Relaxed point defects in SrScCuS3 (Cmcm)

Each is one defect in a periodic cell, named by the atoms that it adds and removes. Nearby atoms may have rearranged, and its site needn't be the most stable one. Unless it was free, the lattice is the bulk crystal's, which may come from another functional.

S in place of one Sr atom (Cu10S31Sc10Sr9, charge -3, atomic moments summing to 0.6 μB), loosely relaxed in r2SCAN:
60
Lattice="0 0 9.7445 -9.5681 -6.4526 0 9.5681 -6.4526 0" pbc="T T T"
Sc -5.697 -6.519 0.007
Sc 5.699 -6.518 0.007
Sc -0.001 -0.093 0.006
S -1.951 -11.432 0.464
S 1.951 -11.435 0.461
S -3.906 -4.714 0.494
S 3.904 -4.714 0.495
S 0 -4.602 0.493
Sr -3.07 -9.577 2.433
S 0.002 -9.583 2.439
Sr 3.072 -9.578 2.429
S -5.634 -7.459 2.43
S 5.634 -7.459 2.432
S -1.897 -7.003 2.431
S 1.897 -7.005 2.432
Cu -7.654 -6.157 2.431
Cu 7.654 -6.155 2.433
Cu -3.938 -5.908 2.431
Cu 3.938 -5.909 2.433
Cu 0 -5.778 2.432
Sr -2.056 -3.22 2.429
Sr 2.057 -3.221 2.435
S -0.001 -1.049 2.431
S -1.949 -11.43 4.401
S 1.949 -11.431 4.399
S -3.906 -4.712 4.366
S 3.906 -4.716 4.37
S -0.001 -4.601 4.369
Sc -5.699 -6.517 4.855
Sc 5.7 -6.519 4.856
Sc -1.883 -6.362 4.875
Sc 1.883 -6.364 4.875
Sc 0.001 -0.094 4.857
S -3.713 -8.174 5.442
S 3.717 -8.176 5.444
S 0 -8.065 5.472
S -1.948 -1.799 5.458
S 1.954 -1.8 5.458
S 0 -12.055 7.303
Sr -1.876 -9.743 7.3
Sr 1.873 -9.743 7.308
Cu -7.642 -6.895 7.306
Cu 7.643 -6.895 7.306
Cu -3.755 -6.841 7.307
Cu 0 -6.769 7.308
Cu 3.755 -6.841 7.307
S -5.726 -5.592 7.302
S 5.726 -5.592 7.305
S -1.921 -5.44 7.303
S 1.92 -5.439 7.306
Sr -3.894 -3.265 7.303
Sr 3.9 -3.265 7.303
Sr -0.004 -3.24 7.303
S -0.001 -8.068 9.142
S 1.949 -1.802 9.15
S -3.716 -8.18 9.165
S 3.713 -8.177 9.167
S -1.954 -1.801 9.152
Sc -1.885 -6.365 9.733
Sc 1.884 -6.363 9.734

S in place of one Cu atom (Cu9S31Sc10Sr10, charge +3), loosely relaxed in r2SCAN:
60
Lattice="0 0 9.7445 -9.5681 -6.4526 0 9.5681 -6.4526 0" pbc="T T T"
Sc 0.004 -12.893 0.002
S -3.82 -4.737 0.532
S 3.831 -4.739 0.526
S -1.902 -11.174 0.558
S 1.913 -11.174 0.561
S 0.018 -4.789 0.784
Sr -3.864 -9.716 2.428
Sr 0.005 -9.678 2.437
Sr 3.872 -9.715 2.445
S -5.731 -7.326 2.436
S -2.105 -7.348 2.444
S 2.114 -7.349 2.432
S 5.736 -7.327 2.431
S -0.003 -6.121 2.392
Cu -7.657 -6.032 2.435
Cu -3.881 -5.996 2.435
Cu 3.89 -5.992 2.434
Cu 7.659 -6.031 2.435
Sr -1.997 -3.051 2.423
Sr 2.001 -3.053 2.448
S 0.001 -0.897 2.434
S -0.016 -4.843 4.038
S -1.908 -11.173 4.309
S 1.911 -11.176 4.313
S -3.825 -4.742 4.342
S 3.823 -4.738 4.339
Sc 0 -12.891 4.867
Sc -5.792 -6.437 4.881
Sc 5.797 -6.432 4.876
Sc -2.082 -6.546 4.969
Sc 2.082 -6.548 4.962
S 0.004 -8.1 5.394
S -1.888 -1.733 5.417
S 1.892 -1.734 5.421
S -3.858 -8.183 5.459
S 3.864 -8.181 5.455
S 0.001 -12.011 7.307
Sr -1.894 -9.753 7.313
Sr 1.897 -9.753 7.307
Cu -7.649 -6.87 7.307
Cu 7.651 -6.872 7.306
Cu -3.821 -6.841 7.307
Cu 0.002 -6.849 7.31
Cu 3.824 -6.84 7.306
S -5.755 -5.549 7.309
S -1.885 -5.498 7.305
S 1.888 -5.498 7.3
S 5.759 -5.549 7.304
Sr -3.825 -3.269 7.304
Sr 3.834 -3.269 7.304
Sr 0.001 -3.119 7.309
S -3.858 -8.177 9.162
S 3.866 -8.18 9.155
S 0 -8.082 9.238
S -1.89 -1.734 9.194
S 1.896 -1.732 9.194
Sc -2.082 -6.536 9.642
Sc 2.092 -6.536 9.64
Sc -5.794 -6.432 9.736
Sc 5.8 -6.433 9.733

S in place of one Cu atom (Cu9S31Sc10Sr10, charge +1), loosely relaxed in r2SCAN:
60
Lattice="0 0 9.7445 -9.5681 -6.4526 0 9.5681 -6.4526 0" pbc="T T T"
Sc 0.005 -12.879 0.015
Sc 2.139 -6.663 0.043
Sc -5.751 -6.441 0.013
Sc 5.802 -6.428 0.002
Sc -1.982 -6.428 0.093
S -0.58 -4.135 0.523
S -1.907 -11.174 0.571
S 1.898 -11.19 0.575
S -3.9 -4.754 0.591
S 3.822 -4.775 0.565
S 0.321 -5.56 1.697
Sr 1.94 -3.076 2.293
S 5.734 -7.334 2.444
Cu -3.818 -6.07 2.45
Cu -7.662 -6.047 2.447
Cu 7.654 -6.03 2.44
S -0.013 -0.899 2.45
Sr 3.863 -9.765 2.477
Sr -3.862 -9.7 2.471
Sr -0.008 -9.619 2.464
S 2.089 -7.578 2.508
S -2.045 -7.493 2.457
S -5.748 -7.365 2.455
Cu 3.813 -6.066 2.454
Sr -2.038 -3.049 2.757
S 0.081 -5.011 3.718
S -1.911 -11.199 4.331
S 1.919 -11.215 4.338
S 3.792 -4.77 4.321
S -3.83 -4.814 4.36
Sc 0.011 -12.894 4.876
Sc -2.024 -6.647 4.855
Sc 2.044 -6.615 4.882
Sc -5.785 -6.49 4.897
Sc 5.756 -6.418 4.878
S 1.886 -1.76 5.444
S -3.866 -8.228 5.492
S 0.014 -8.173 5.463
S 3.896 -8.211 5.483
S -1.888 -1.728 5.476
S -1.878 -5.512 7.238
S 0.013 -11.978 7.318
Sr 1.927 -9.744 7.322
Cu -7.653 -6.868 7.304
Cu 3.827 -6.859 7.317
Cu -3.787 -6.837 7.314
Cu 0.005 -6.8 7.312
Cu 7.648 -6.801 7.302
S -5.744 -5.556 7.317
S 1.919 -5.536 7.344
S 5.742 -5.513 7.311
Sr -3.809 -3.31 7.308
Sr -1.897 -9.703 7.401
Sr 3.816 -3.273 7.35
Sr 0.035 -3.19 7.359
S -1.924 -1.671 9.146
S 3.92 -8.224 9.16
S -3.821 -8.135 9.19
S 0.027 -8.074 9.234
S 1.911 -1.707 9.196

S in place of one Sc atom (Cu10S31Sc9Sr10, charge +1), relaxed in r2SCAN:
60
Lattice="0 0 9.7445 -9.5681 -6.4526 0 9.5681 -6.4526 0" pbc="T T T"
Sc -1.917 -6.459 0.016
Sc 1.916 -6.458 0.016
Sc -5.694 -6.3 0.045
Sc 5.695 -6.303 0.045
S -0.001 -0.508 0.136
S -2.038 -11.129 0.602
S 2.04 -11.129 0.6
S -3.765 -4.699 0.585
S 0.001 -4.742 0.586
S 3.767 -4.701 0.583
S -0.002 -0.915 2.249
Sr 0.006 -9.683 2.314
S -5.761 -7.372 2.423
S -1.911 -7.381 2.447
S 1.911 -7.378 2.446
S 5.76 -7.375 2.423
Cu -3.834 -6.067 2.433
Cu 0 -6.074 2.438
Cu 3.836 -6.069 2.433
Cu -7.657 -6.042 2.439
Cu 7.654 -6.043 2.44
Sr -3.839 -9.621 2.46
Sr 3.826 -9.623 2.467
Sr -1.924 -3.259 2.522
Sr 1.929 -3.261 2.52
S -1.913 -11.199 4.301
S 1.908 -11.201 4.302
S -3.83 -4.767 4.321
S -0.001 -4.767 4.324
S 3.828 -4.769 4.321
Sc -5.749 -6.455 4.859
Sc -1.898 -6.509 4.897
Sc 1.899 -6.507 4.897
Sc 5.748 -6.454 4.861
Sc 0 -12.782 4.99
S -3.82 -8.17 5.434
S 3.822 -8.171 5.436
S -1.879 -1.697 5.414
S 1.88 -1.698 5.414
S 0.001 -8.185 5.473
Sr -3.87 -3.315 7.13
Sr -0.003 -3.338 7.148
Sr 3.877 -3.318 7.128
S 0 -11.983 7.305
Cu -7.664 -6.875 7.322
Cu -3.826 -6.862 7.313
Cu 3.826 -6.86 7.312
Cu 7.665 -6.874 7.322
Cu 0 -6.842 7.319
S -5.76 -5.56 7.306
S 5.76 -5.56 7.306
S -1.928 -5.537 7.32
S 1.927 -5.535 7.32
Sr -1.906 -9.726 7.412
Sr 1.906 -9.726 7.414
S -3.908 -8.149 9.186
S -0.002 -8.148 9.2
S 3.903 -8.147 9.184
S 1.694 -1.634 9.247
S -1.699 -1.635 9.25

S in place of one Sc atom (Cu10S31Sc9Sr10, charge -1), loosely relaxed in r2SCAN:
60
Lattice="0 0 9.7445 -9.5681 -6.4526 0 9.5681 -6.4526 0" pbc="T T T"
Sc -1.918 -6.444 0.029
S 0.352 -0.885 0.036
Sc -5.625 -6.236 0.096
S -2.088 -11.143 0.549
S -0.005 -4.7 0.607
S 3.749 -4.727 0.578
S 2.168 -11.042 0.66
S -3.726 -4.715 0.664
Sr 0.002 -9.749 2.184
S 0.079 -0.963 2.165
Cu 7.748 -6.098 2.329
Sr -3.833 -9.661 2.396
S 1.89 -7.38 2.447
S 5.754 -7.363 2.419
Cu 3.818 -6.079 2.427
S -5.729 -7.384 2.477
S -1.886 -7.412 2.462
Cu -3.797 -6.097 2.483
Cu -0.013 -6.061 2.453
Cu -7.596 -6.018 2.453
Sr -1.92 -3.178 2.469
Sr 3.855 -9.591 2.557
Sr 1.949 -3.261 2.557
S -1.883 -11.219 4.215
S 1.913 -11.198 4.326
S -3.82 -4.768 4.338
S -0.018 -4.753 4.316
S 3.827 -4.754 4.306
Sc 5.78 -6.443 4.829
Sc -5.758 -6.461 4.885
Sc -1.889 -6.487 4.911
Sc 1.868 -6.47 4.891
Sc -0.004 -12.809 4.992
S 3.796 -8.13 5.428
S -1.868 -1.682 5.369
S -3.81 -8.165 5.466
S -0.006 -8.18 5.49
S 1.869 -1.706 5.461
Sr -3.893 -3.272 7.1
Sr 3.834 -3.294 7.142
S 5.709 -5.51 7.24
S -0.028 -12.025 7.301
Cu 7.607 -6.87 7.311
Cu -7.662 -6.835 7.335
Cu -3.812 -6.821 7.319
Cu -0.018 -6.827 7.317
Cu 3.761 -6.789 7.294
S -5.753 -5.526 7.323
S -1.916 -5.498 7.331
S 1.85 -5.454 7.308
Sr 1.872 -9.749 7.405
Sr -1.929 -9.758 7.47
Sr -0.101 -3.141 7.649
S -2.398 -1.864 9.031
S 3.704 -8.109 9.14
S -3.86 -8.106 9.194
S -0.032 -8.138 9.193
S 2.19 -1.671 9.278
Sc 1.919 -6.435 9.743
Sc 5.716 -6.444 9.694

S in place of one Sc atom (Cu10S31Sc9Sr10, charge -3), loosely relaxed in r2SCAN:
60
Lattice="0 0 9.7445 -9.5681 -6.4526 0 9.5681 -6.4526 0" pbc="T T T"
Sc -1.997 -6.412 0.022
Sc 1.91 -6.448 0.031
S -2.11 -11.105 0.553
S -3.844 -4.756 0.584
S -0.038 -4.754 0.607
S 3.813 -4.845 0.642
S 2.132 -10.966 0.653
Sr -0.045 -9.779 2.185
Sr -1.911 -3.109 2.328
Sr -3.864 -9.647 2.391
Cu -3.82 -6.06 2.447
Cu 7.655 -6.063 2.351
Cu -7.682 -6.027 2.388
Sr 3.86 -9.634 2.507
S -5.762 -7.353 2.477
S -1.928 -7.402 2.453
S 1.855 -7.421 2.468
S 5.724 -7.374 2.458
Cu -0.03 -6.07 2.467
Cu 3.767 -6.127 2.504
S -0.01 -0.903 2.484
Sr 1.859 -3.144 2.65
S -1.996 -11.17 4.231
S 1.906 -11.156 4.279
S 3.8 -4.751 4.33
S -3.811 -4.727 4.313
S -0.044 -4.75 4.324
Sc -0.074 -12.848 4.82
Sc 1.856 -6.472 4.907
Sc 5.775 -6.453 4.877
Sc -5.786 -6.391 4.858
Sc -1.924 -6.444 4.885
S -3.83 -8.114 5.448
S -0.034 -8.147 5.475
S 3.789 -8.14 5.461
S -1.934 -1.689 5.475
S 1.895 -1.691 5.499
S -0.103 -11.798 7.136
Cu -7.734 -6.599 7.128
Sr 3.864 -3.28 7.109
Cu -3.823 -6.775 7.312
Cu -0.03 -6.814 7.317
Cu 3.78 -6.787 7.312
S -5.752 -5.477 7.295
S -1.913 -5.46 7.317
S 1.865 -5.482 7.317
S 5.715 -5.504 7.289
Sr -3.866 -3.217 7.289
Sr -1.963 -9.689 7.423
Sr 1.871 -9.709 7.408
Cu 7.663 -6.781 7.353
Sr 0.01 -3.097 7.618
S -2.143 -1.782 9.13
S 1.227 -0.84 9.138
S -3.84 -8.099 9.164
S -0.04 -8.124 9.192
S 3.76 -8.113 9.16
S 2.406 -2.494 9.524
Sc -5.981 -6.503 9.718
Sc 5.795 -6.456 9.742

S in place of one Sc atom (Cu10S31Sc9Sr10, charge -2, atomic moments summing to 0.8 μB), loosely relaxed in r2SCAN:
60
Lattice="0 0 9.7445 -9.5681 -6.4526 0 9.5681 -6.4526 0" pbc="T T T"
Sc -5.952 -6.473 0.01
Sc -1.988 -6.414 0.026
Sc 1.904 -6.448 0.026
S -2.103 -11.109 0.57
S -3.846 -4.755 0.597
S 3.805 -4.823 0.623
S -0.032 -4.744 0.609
S 2.129 -10.958 0.675
Sr -0.026 -9.748 2.194
Cu 7.695 -6.075 2.332
Sr -1.917 -3.137 2.339
Sr -3.871 -9.641 2.392
Cu -7.699 -6.023 2.398
S -0.004 -0.911 2.443
Sr 3.845 -9.624 2.523
S -5.776 -7.356 2.489
S -1.927 -7.397 2.458
S 1.861 -7.403 2.467
S 5.733 -7.374 2.453
Cu -3.833 -6.067 2.453
Cu -0.031 -6.064 2.47
Cu 3.784 -6.124 2.478
Sr 1.87 -3.182 2.625
S -1.977 -11.183 4.215
S 1.9 -11.164 4.293
S 3.798 -4.759 4.317
S -3.822 -4.729 4.318
S -0.042 -4.741 4.328
Sc 9.497 -6.41 4.798
Sc 1.85 -6.471 4.904
Sc 5.762 -6.455 4.874
Sc -5.771 -6.395 4.861
Sc -1.917 -6.442 4.89
S -3.825 -8.116 5.446
S -0.035 -8.157 5.48
S 3.792 -8.138 5.458
S -1.932 -1.686 5.467
S 1.885 -1.686 5.517
S -0.115 -11.814 7.122
Sr 3.884 -3.298 7.072
Cu -7.777 -6.588 7.155
Cu -3.83 -6.779 7.311
Cu -0.033 -6.812 7.317
Cu 3.801 -6.782 7.311
S -5.767 -5.498 7.309
S -1.918 -5.465 7.323
S 1.869 -5.488 7.317
S 5.733 -5.51 7.283
Sr -3.872 -3.232 7.282
Sr -1.976 -9.663 7.445
Sr 1.879 -9.689 7.416
Cu 7.691 -6.79 7.368
Sr -0.01 -3.13 7.606
S -2.158 -1.792 9.118
S -3.841 -8.089 9.175
S -0.038 -8.122 9.194
S 3.766 -8.109 9.158
S 1.191 -0.831 9.17
S 2.419 -2.456 9.473
Sc 5.778 -6.455 9.738

Sr in place of one S atom (Cu10S29Sc10Sr11, charge +2), relaxed in r2SCAN:
60
Lattice="0 0 9.7445 -9.5681 -6.4526 0 9.5681 -6.4526 0" pbc="T T T"
Sc -5.687 -6.49 0.022
Sc 5.688 -6.492 0.022
Sc -1.907 -6.371 0.042
Sc 1.91 -6.372 0.043
S -1.99 -11.267 0.505
S 1.993 -11.268 0.506
S -3.803 -4.76 0.648
S 3.806 -4.758 0.644
S 0.003 -4.738 0.641
Sr 0.006 -9.591 1.471
Cu -7.657 -6.03 2.437
Cu 7.655 -6.031 2.437
Sr -1.906 -3.133 2.442
Sr 1.911 -3.131 2.443
S 0 -0.88 2.417
Sr -3.833 -9.637 2.462
Sr 3.826 -9.638 2.455
S -5.724 -7.345 2.479
S 5.724 -7.348 2.478
Cu -3.758 -6.088 2.511
Cu 3.758 -6.088 2.508
Cu 0 -6.04 2.533
S -1.827 -7.445 2.589
S 1.828 -7.446 2.587
S -1.912 -11.174 4.308
S 1.911 -11.175 4.312
S -3.866 -4.666 4.32
S 3.865 -4.669 4.319
S 0.001 -4.633 4.331
Sr 0.002 -9.031 4.556
Sc -5.705 -6.47 4.916
Sc 5.707 -6.47 4.915
Sc 0.002 -0.029 4.864
Sc -1.991 -6.198 4.963
Sc 1.994 -6.201 4.964
S 1.929 -1.676 5.45
S -3.719 -8.129 5.502
S 3.721 -8.128 5.498
S -1.925 -1.675 5.451
Cu 0.001 -7.017 6.834
S 0.001 -11.904 7.28
Cu -7.658 -6.791 7.308
Cu 7.66 -6.79 7.308
S -5.694 -5.545 7.334
S 5.696 -5.544 7.333
Sr -3.819 -3.243 7.307
Sr 0.005 -3.239 7.298
Sr 3.816 -3.242 7.306
Cu -3.785 -6.841 7.384
Cu 3.79 -6.842 7.381
S -1.883 -5.501 7.383
S 1.887 -5.503 7.383
Sr -2.032 -9.751 7.584
Sr 2.037 -9.752 7.583
S 0.001 -8.013 8.95
S -1.925 -1.71 9.155
S 1.927 -1.71 9.156
S -3.804 -8.152 9.266
S 3.805 -8.153 9.265
Sc 0.003 -0.094 9.691

Sr in place of one S atom (Cu10S29Sc10Sr11, charge +4), loosely relaxed in r2SCAN:
60
Lattice="0 0 9.7445 -9.5681 -6.4526 0 9.5681 -6.4526 0" pbc="T T T"
Sc -5.707 -6.517 0.023
Sc 5.713 -6.518 0.021
Sc -1.964 -6.394 0.056
Sc 1.964 -6.395 0.052
S -1.973 -11.292 0.531
S 1.977 -11.293 0.536
S -3.811 -4.76 0.591
S 0.001 -4.781 0.579
S 3.816 -4.764 0.589
Sr 0 -9.602 1.563
Sr -3.796 -9.611 2.388
Sr 3.797 -9.612 2.387
Sr -1.906 -3.134 2.374
Sr 1.91 -3.132 2.361
S -0.001 -0.9 2.424
S -5.735 -7.352 2.488
S 5.737 -7.351 2.487
Cu -3.815 -6.053 2.456
Cu 0.001 -6.056 2.452
Cu 3.812 -6.057 2.455
Cu -7.663 -6.044 2.458
Cu 7.662 -6.039 2.455
S -1.856 -7.404 2.586
S 1.855 -7.407 2.584
S -1.848 -11.117 4.289
S 1.855 -11.124 4.289
S -3.968 -4.614 4.268
S 3.97 -4.613 4.264
S -0.003 -4.849 4.411
Sr 0.022 -8.92 4.799
Sc -5.798 -6.44 4.888
Sc 5.806 -6.431 4.884
Sc -2.199 -6.103 4.885
Sc 2.197 -6.096 4.882
Sc 0.003 -0.023 4.852
S -1.93 -1.691 5.419
S 1.934 -1.696 5.422
S -3.564 -8.16 5.499
S 3.551 -8.159 5.497
S 0.002 -11.942 7.278
Cu -7.661 -6.84 7.302
Cu 7.664 -6.838 7.302
S -5.668 -5.621 7.318
S 5.669 -5.622 7.314
S -1.96 -5.464 7.331
S 1.961 -5.461 7.332
Sr -3.843 -3.195 7.292
Sr -0.004 -3.193 7.28
Sr 3.852 -3.197 7.303
Cu -3.776 -6.904 7.373
Cu 3.776 -6.904 7.367
Cu 0.002 -6.452 7.443
Sr -2.116 -9.916 7.689
Sr 2.113 -9.918 7.7
S -0.002 -8.155 8.831
S -1.926 -1.735 9.162
S 1.927 -1.735 9.162
S -3.807 -8.168 9.278
S 3.811 -8.168 9.274
Sc 0 -0.115 9.703

Sr in place of one S atom (Cu10S29Sc10Sr11, charge +3, atomic moments summing to 0.4 μB), relaxed in r2SCAN:
60
Lattice="0 0 9.7445 -9.5681 -6.4526 0 9.5681 -6.4526 0" pbc="T T T"
Sc -5.694 -6.502 0.019
Sc 5.696 -6.502 0.018
Sc -1.923 -6.387 0.049
Sc 1.924 -6.388 0.047
S -1.986 -11.275 0.513
S 1.99 -11.276 0.514
S -3.8 -4.762 0.614
S 0.002 -4.763 0.628
S 3.803 -4.763 0.61
Sr 0.005 -9.619 1.54
Sr -3.823 -9.626 2.427
Sr 3.819 -9.627 2.422
Cu -7.657 -6.032 2.442
Cu 7.656 -6.032 2.441
Sr -1.909 -3.127 2.407
Sr 1.914 -3.127 2.404
S 0 -0.882 2.418
S -5.728 -7.345 2.478
S 5.728 -7.346 2.477
Cu -3.776 -6.076 2.476
Cu 3.774 -6.078 2.471
Cu 0 -6.047 2.529
S -1.835 -7.431 2.599
S 1.835 -7.434 2.597
S -1.888 -11.146 4.296
S 1.889 -11.147 4.299
S 3.904 -4.651 4.288
S -3.905 -4.648 4.29
S 0.001 -4.675 4.355
Sr 0.004 -8.993 4.678
Sc -5.738 -6.47 4.902
Sc 5.741 -6.468 4.901
Sc -2.08 -6.144 4.922
Sc 2.082 -6.145 4.92
Sc 0.002 -0.021 4.856
S -1.925 -1.677 5.437
S 1.93 -1.681 5.44
S -3.667 -8.134 5.495
S 3.671 -8.133 5.493
Cu 0.001 -6.788 7.092
S 0.002 -11.909 7.275
Cu -7.66 -6.805 7.305
Cu 7.663 -6.803 7.305
S -5.681 -5.571 7.324
S 5.684 -5.57 7.323
Sr -3.813 -3.227 7.3
Sr -0.003 -3.228 7.298
Sr 3.823 -3.228 7.303
Cu -3.788 -6.868 7.379
Cu 3.791 -6.867 7.376
S -1.901 -5.504 7.361
S 1.903 -5.503 7.36
Sr -2.072 -9.824 7.646
Sr 2.07 -9.825 7.647
S 0 -8.087 8.939
S -1.924 -1.717 9.156
S 1.926 -1.719 9.154
S -3.806 -8.16 9.271
S 3.808 -8.162 9.267
Sc 0.001 -0.101 9.692

Sr in place of one Cu atom (Cu9S30Sc10Sr11, charge +1), loosely relaxed in r2SCAN:
60
Lattice="0 0 9.7445 -9.5681 -6.4526 0 9.5681 -6.4526 0" pbc="T T T"
S 0 -4.582 0.35
S -3.814 -4.745 0.548
S 3.821 -4.745 0.549
S -1.913 -11.184 0.551
S 1.919 -11.184 0.552
Sr -3.925 -9.785 2.434
Sr 0.002 -9.776 2.432
Sr 3.933 -9.787 2.429
S -2.203 -7.605 2.429
S 2.21 -7.608 2.433
S -5.753 -7.347 2.434
S 5.756 -7.346 2.433
Sr 0.003 -6.204 2.44
Cu -7.651 -6.039 2.434
Cu -3.828 -6.032 2.435
Cu 3.829 -6.031 2.436
Cu 7.652 -6.038 2.434
Sr -1.916 -3.085 2.432
Sr 1.919 -3.085 2.436
S 0.001 -0.88 2.433
S -1.914 -11.181 4.315
S 1.917 -11.182 4.315
S -3.818 -4.744 4.319
S 3.818 -4.741 4.319
S -0.002 -4.573 4.518
Sc 0.002 -12.895 4.883
Sc -5.78 -6.444 4.877
Sc 5.786 -6.442 4.877
Sc -2.061 -6.478 4.969
Sc 2.067 -6.48 4.969
S 0.004 -8.083 5.368
S -1.913 -1.681 5.448
S 1.919 -1.683 5.447
S -3.87 -8.176 5.464
S 3.879 -8.176 5.464
S 0.003 -11.952 7.306
Sr -1.908 -9.707 7.306
Sr 1.914 -9.709 7.299
Cu 0.002 -6.859 7.305
Cu -7.653 -6.808 7.307
Cu -3.859 -6.845 7.306
Cu 3.868 -6.843 7.306
Cu 7.655 -6.804 7.307
S -5.743 -5.497 7.306
S -1.934 -5.542 7.305
S 1.939 -5.543 7.306
S 5.748 -5.493 7.305
Sr -3.805 -3.253 7.305
Sr 3.808 -3.252 7.305
Sr 0.003 -3.239 7.306
S -3.873 -8.179 9.146
S 3.878 -8.179 9.145
S 0.003 -8.087 9.238
S -1.915 -1.683 9.163
S 1.916 -1.684 9.167
Sc -2.057 -6.482 9.645
Sc 2.067 -6.483 9.643
Sc 0.002 -12.895 9.729
Sc -5.779 -6.445 9.734
Sc 5.784 -6.444 9.734

Sr in place of one Sc atom (Cu10S30Sc9Sr11, charge -1), relaxed in r2SCAN:
60
Lattice="0 0 9.7445 -9.5681 -6.4526 0 9.5681 -6.4526 0" pbc="T T T"
Sc -5.725 -6.454 0
Sc -1.92 -6.454 0
Sc 1.915 -6.455 0
Sc 5.721 -6.455 0
S -2.103 -11.095 0.647
S 2.099 -11.098 0.645
S -3.794 -4.762 0.581
S 3.793 -4.767 0.577
S 0 -4.738 0.566
Sr 0.002 -9.672 2.412
S -5.739 -7.389 2.444
S -1.903 -7.389 2.441
S 1.901 -7.39 2.441
S 5.734 -7.393 2.444
Cu -3.823 -6.083 2.438
Cu -0.001 -6.06 2.434
Cu 3.82 -6.084 2.438
Sr -1.921 -3.197 2.421
Sr 1.922 -3.196 2.42
Sr -3.86 -9.639 2.495
Sr 3.847 -9.641 2.497
Cu -7.635 -6.069 2.462
Cu 7.627 -6.07 2.46
S -0.002 -0.991 2.577
S -1.937 -11.187 4.305
S 1.929 -11.189 4.308
S -3.816 -4.756 4.304
S 3.81 -4.758 4.305
S -0.002 -4.741 4.303
Sc -5.756 -6.455 4.873
Sc -1.901 -6.455 4.873
Sc 1.898 -6.454 4.872
Sc 5.753 -6.453 4.872
Sc -0.002 0 4.872
S -3.814 -8.15 5.442
S 0 -8.169 5.445
S 3.812 -8.15 5.44
S -1.933 -1.717 5.437
S 1.931 -1.722 5.44
S -0.002 -11.915 7.167
Sr -3.853 -3.265 7.249
Sr -1.93 -9.711 7.326
Sr 1.923 -9.711 7.325
Cu -7.635 -6.838 7.284
Cu -3.822 -6.823 7.308
Cu 0 -6.848 7.311
Cu 3.819 -6.824 7.307
Cu 7.63 -6.837 7.283
S -5.738 -5.517 7.301
S -1.903 -5.518 7.304
S 1.901 -5.516 7.304
S 5.734 -5.517 7.301
Sr 3.857 -3.267 7.251
Sr -0.007 -3.234 7.333
S -2.106 -1.809 9.098
S 2.101 -1.815 9.096
S -0.003 -8.172 9.177
S -3.797 -8.143 9.167
S 3.791 -8.141 9.167
Sr -0.001 -0.004 9.743

Cu in place of one S atom (Cu11S29Sc10Sr10, charge +1), loosely relaxed in r2SCAN:
60
Lattice="0 0 9.7445 -9.5681 -6.4526 0 9.5681 -6.4526 0" pbc="T T T"
Sc -5.728 -6.477 0.002
Sc -1.91 -6.463 0.025
Sc 1.908 -6.463 0.026
Sc 5.731 -6.478 0.002
S -1.937 -11.229 0.529
S 1.938 -11.229 0.53
S -3.807 -4.77 0.579
S 0.001 -4.799 0.615
S 3.807 -4.77 0.578
Sr -0.001 -9.707 2.135
Sr -3.828 -9.649 2.431
Sr 3.832 -9.649 2.43
S 5.749 -7.362 2.449
Cu -3.793 -6.082 2.445
Cu 3.794 -6.083 2.444
Cu -7.652 -6.038 2.445
Cu 7.653 -6.035 2.445
Sr -1.892 -3.179 2.422
Sr 1.893 -3.179 2.419
S -0.001 -0.902 2.434
S -5.747 -7.363 2.45
S -1.895 -7.425 2.507
S 1.895 -7.429 2.508
Cu 0.002 -6.112 2.524
S -1.867 -11.134 4.301
S 1.864 -11.134 4.301
S -3.848 -4.717 4.297
S 0.001 -4.736 4.34
S 3.85 -4.718 4.296
Sc 0 -12.879 4.866
Sc -5.774 -6.453 4.886
Sc 5.776 -6.453 4.885
Sc -2.022 -6.348 4.875
Sc 2.025 -6.348 4.873
Cu 0.007 -8.342 5.163
S -3.824 -8.151 5.441
S 3.828 -8.152 5.439
S -1.909 -1.695 5.43
S 1.914 -1.696 5.432
Cu 0.001 -6.966 7.123
S 0 -11.977 7.308
Cu -3.826 -6.862 7.321
Cu 3.827 -6.863 7.32
Cu -7.654 -6.847 7.311
Cu 7.656 -6.849 7.311
S -1.88 -5.587 7.318
S 1.881 -5.586 7.319
S -5.727 -5.542 7.312
S 5.729 -5.544 7.312
Sr -3.81 -3.273 7.303
Sr -0.003 -3.275 7.286
Sr 3.82 -3.273 7.303
Sr -1.966 -9.752 7.409
Sr 1.967 -9.75 7.412
S 0 -8.164 9.108
S -3.831 -8.173 9.203
S 3.831 -8.175 9.202
S -1.914 -1.734 9.173
S 1.914 -1.734 9.172
Sc 0 -0.047 9.722
